Relaxed structures from a DFT study of these cases:
- Ru in place of one Si atom 0.6 Å below the Ni-terminated δ-Ni2Si(100) surface; axes b < a < c
- Ru in place of one Si atom 3.1 Å below the Ni-terminated δ-Ni2Si(100) surface; axes b < a < c
- Ru in place of one Si atom 3.5 Å below the Ni-terminated δ-Ni2Si(100) surface; axes b < a < c

They can include metastable forms, forms that only their symmetry keeps from distorting, and reference structures, such as a clean host or a free molecule. Many lattices were held, and may come from another functional. Learned potentials proposed many of the starting structures, and made any amorphous part.

A slab (40 Ni, 1 Ru and 19 Si atoms), relaxed in rev-vdW-DF2 with the first 24 atoms held:
60
Lattice="7.9554 0 0 -3.4654 6.5672 0 0 0 25.6" pbc="T T F"
Ni 0.833 1.489 5.5
Ni -0.9 4.773 5.5
Ni 3.056 2.662 6.145
Ni 1.323 5.945 6.145
Si 6.811 0.446 6.372
Si 5.078 3.729 6.372
Si 2.833 0.446 6.732
Si 1.101 3.729 6.732
Ni -0.922 2.662 6.958
Ni -2.655 5.945 6.958
Ni 4.811 1.489 7.603
Ni 3.078 4.773 7.603
Ni 1.412 1.794 8.006
Ni -0.321 5.078 8.006
Ni 7.145 0.622 8.652
Ni 5.412 3.905 8.652
Si 3.39 2.838 8.878
Si 1.657 6.122 8.878
Si -0.588 2.838 9.238
Si -2.321 6.122 9.238
Ni 3.167 0.622 9.464
Ni 1.434 3.905 9.464
Ni 5.39 1.794 10.109
Ni 3.657 5.078 10.109
Ni 0.854 1.5 10.527
Ni -0.868 4.79 10.529
Ni 1.339 5.954 11.105
Ni 3.079 2.673 11.186
Si 5.107 3.744 11.289
Si 6.823 0.452 11.375
Si 2.859 0.449 11.759
Si 1.118 3.747 11.758
Ni -0.89 2.669 11.967
Ni -2.63 5.968 11.967
Ni 4.845 1.404 12.619
Ni 3.027 4.848 12.618
Ni 1.411 1.794 13.048
Ni -0.224 5.128 13.065
Ni 5.49 3.946 13.466
Ni 7.163 0.631 13.637
Si 3.397 2.842 13.807
Si 1.753 6.172 14.185
Si -0.59 2.825 14.296
Si -2.333 6.127 14.296
Ni 3.166 0.631 14.527
Ni 1.442 3.899 14.527
Ni 5.272 2.093 15.028
Ni 3.836 4.813 15.028
Ni -0.986 4.727 15.534
Ni 0.884 1.516 15.591
Ni 3.022 2.645 16.141
Ru 6.641 0.356 16.206
Ni 1.016 5.784 16.314
Ni -0.988 2.641 16.8
Ni -2.709 5.903 16.8
Si 2.692 0.503 16.87
Si 1.068 3.58 16.87
Si 4.961 3.668 16.906
Ni 4.781 1.411 17.353
Ni 2.997 4.793 17.353

A slab (40 Ni, 1 Ru and 19 Si atoms), relaxed in rev-vdW-DF2 with the first 24 atoms held:
60
Lattice="7.9554 0 0 -3.4654 6.5672 0 0 0 25.6" pbc="T T F"
Ni 0.833 1.489 5.5
Ni -0.9 4.773 5.5
Ni 3.056 2.662 6.145
Ni 1.323 5.945 6.145
Si 6.811 0.446 6.372
Si 5.078 3.729 6.372
Si 2.833 0.446 6.732
Si 1.101 3.729 6.732
Ni -0.922 2.662 6.958
Ni -2.655 5.945 6.958
Ni 4.811 1.489 7.603
Ni 3.078 4.773 7.603
Ni 1.412 1.794 8.006
Ni -0.321 5.078 8.006
Ni 7.145 0.622 8.652
Ni 5.412 3.905 8.652
Si 3.39 2.838 8.878
Si 1.657 6.122 8.878
Si -0.588 2.838 9.238
Si -2.321 6.122 9.238
Ni 3.167 0.622 9.464
Ni 1.434 3.905 9.464
Ni 5.39 1.794 10.109
Ni 3.657 5.078 10.109
Ni 0.879 1.497 10.509
Ni -0.867 4.806 10.509
Ni 3.08 2.655 11.158
Ni 1.332 5.966 11.158
Si 6.842 0.449 11.333
Si 5.1 3.751 11.332
Si 2.859 0.458 11.836
Si 1.135 3.745 11.767
Ni -0.883 2.681 11.87
Ni -2.626 5.959 11.97
Ni 4.912 1.54 12.585
Ni 3.091 4.778 12.566
Ni 1.378 1.788 13.065
Ni -0.343 5.051 13.065
Ni 7.147 0.581 13.578
Ni 5.381 3.926 13.577
Si 3.406 2.893 13.896
Si 1.714 6.1 13.896
Si -0.67 2.793 14.124
Ni 3.313 0.696 14.31
Ni 1.318 3.842 14.468
Ru -2.241 6.161 14.524
Ni 3.512 4.998 15.027
Ni 5.455 1.828 15.153
Ni 0.268 1.511 15.787
Ni -1.197 4.29 15.788
Ni 2.703 2.487 16.036
Ni 0.981 5.749 16.036
Si 2.465 0.249 16.53
Si 0.773 3.553 16.825
Si 6.399 0.26 16.851
Si 4.696 3.49 16.852
Ni -2.992 5.765 16.88
Ni 4.391 1.265 17.349
Ni 2.734 4.588 17.347
Ni -1.272 2.474 17.398

A slab (40 Ni, 1 Ru and 19 Si atoms), relaxed in rev-vdW-DF2 with the first 24 atoms held:
60
Lattice="7.9554 0 0 -3.4654 6.5672 0 0 0 25.6" pbc="T T F"
Ni 0.833 1.489 5.5
Ni -0.9 4.773 5.5
Ni 3.056 2.662 6.145
Ni 1.323 5.945 6.145
Si 6.811 0.446 6.372
Si 5.078 3.729 6.372
Si 2.833 0.446 6.732
Si 1.101 3.729 6.732
Ni -0.922 2.662 6.958
Ni -2.655 5.945 6.958
Ni 4.811 1.489 7.603
Ni 3.078 4.773 7.603
Ni 1.412 1.794 8.006
Ni -0.321 5.078 8.006
Ni 7.145 0.622 8.652
Ni 5.412 3.905 8.652
Si 3.39 2.838 8.878
Si 1.657 6.122 8.878
Si -0.588 2.838 9.238
Si -2.321 6.122 9.238
Ni 3.167 0.622 9.464
Ni 1.434 3.905 9.464
Ni 5.39 1.794 10.109
Ni 3.657 5.078 10.109
Ni -0.916 4.764 10.542
Ni 0.762 1.451 10.551
Ni 2.988 2.626 11.065
Ni 1.302 5.934 11.121
Si 5.091 3.736 11.374
Si 6.739 0.407 11.557
Si 2.856 0.426 11.811
Si 1.098 3.758 11.812
Ni -0.909 2.648 12.054
Ni -2.659 5.963 12.054
Ni 4.717 1.682 12.546
Ni 3.185 4.585 12.547
Ni 1.433 1.805 13.032
Ni -0.455 5.008 13.057
Ni 5.389 3.893 13.688
Ru 1.68 6.133 13.664
Ni 7.263 0.684 13.771
Si 3.378 2.831 14.032
Si -0.639 2.854 14.389
Si -2.336 6.07 14.39
Ni 3.11 0.607 14.531
Ni 1.39 3.865 14.532
Ni 5.341 1.747 15.029
Ni 3.59 5.063 15.029
Ni 0.913 1.53 15.625
Ni -0.803 4.822 15.618
Ni 1.319 5.942 16.071
Ni 3.033 2.648 16.237
Si 6.771 0.423 16.707
Ni -0.967 2.675 16.763
Ni -2.668 5.899 16.764
Si 2.837 0.41 16.85
Si 1.074 3.749 16.852
Si 4.971 3.671 16.979
Ni 4.818 1.42 17.437
Ni 3.026 4.816 17.437

A slab (40 Ni, 1 Ru and 19 Si atoms), relaxed in rev-vdW-DF2 with the first 24 atoms held:
60
Lattice="7.9554 0 0 -3.4654 6.5672 0 0 0 25.6" pbc="T T F"
Ni 0.833 1.489 5.5
Ni -0.9 4.773 5.5
Ni 3.056 2.662 6.145
Ni 1.323 5.945 6.145
Si 6.811 0.446 6.372
Si 5.078 3.729 6.372
Si 2.833 0.446 6.732
Si 1.101 3.729 6.732
Ni -0.922 2.662 6.958
Ni -2.655 5.945 6.958
Ni 4.811 1.489 7.603
Ni 3.078 4.773 7.603
Ni 1.412 1.794 8.006
Ni -0.321 5.078 8.006
Ni 7.145 0.622 8.652
Ni 5.412 3.905 8.652
Si 3.39 2.838 8.878
Si 1.657 6.122 8.878
Si -0.588 2.838 9.238
Si -2.321 6.122 9.238
Ni 3.167 0.622 9.464
Ni 1.434 3.905 9.464
Ni 5.39 1.794 10.109
Ni 3.657 5.078 10.109
Ni 0.814 1.479 10.513
Ni -0.876 4.785 10.513
Ni 1.339 5.954 11.102
Ni 3.045 2.656 11.169
Si 5.072 3.726 11.339
Si 6.804 0.442 11.522
Si 2.872 0.451 11.787
Si 1.127 3.757 11.786
Ni -0.911 2.678 11.961
Ni -2.634 5.945 11.961
Ni 4.868 1.417 12.604
Ni 3.051 4.86 12.604
Ni 1.251 1.708 12.989
Ni -0.258 5.11 13
Ni 5.512 3.957 13.532
Si 3.438 2.863 13.724
Ni 6.99 0.539 13.863
Ni 3.106 0.69 14.306
Si -0.616 2.807 14.283
Ni 1.456 3.814 14.306
Si -2.361 6.114 14.283
Ni 5.261 2.018 15.008
Ni 3.77 4.845 15.008
Ni -0.743 4.854 15.406
Ru 1.55 6.063 15.382
Ni 0.856 1.5 15.57
Ni 3.037 2.651 16.049
Si 6.891 0.487 16.495
Si 2.771 0.483 16.608
Si 1.099 3.655 16.607
Ni -1.012 2.767 16.735
Ni -2.619 5.809 16.736
Si 4.86 3.612 16.988
Ni 4.848 1.293 17.298
Ni 2.939 4.912 17.298
Ni 0.473 5.495 17.631
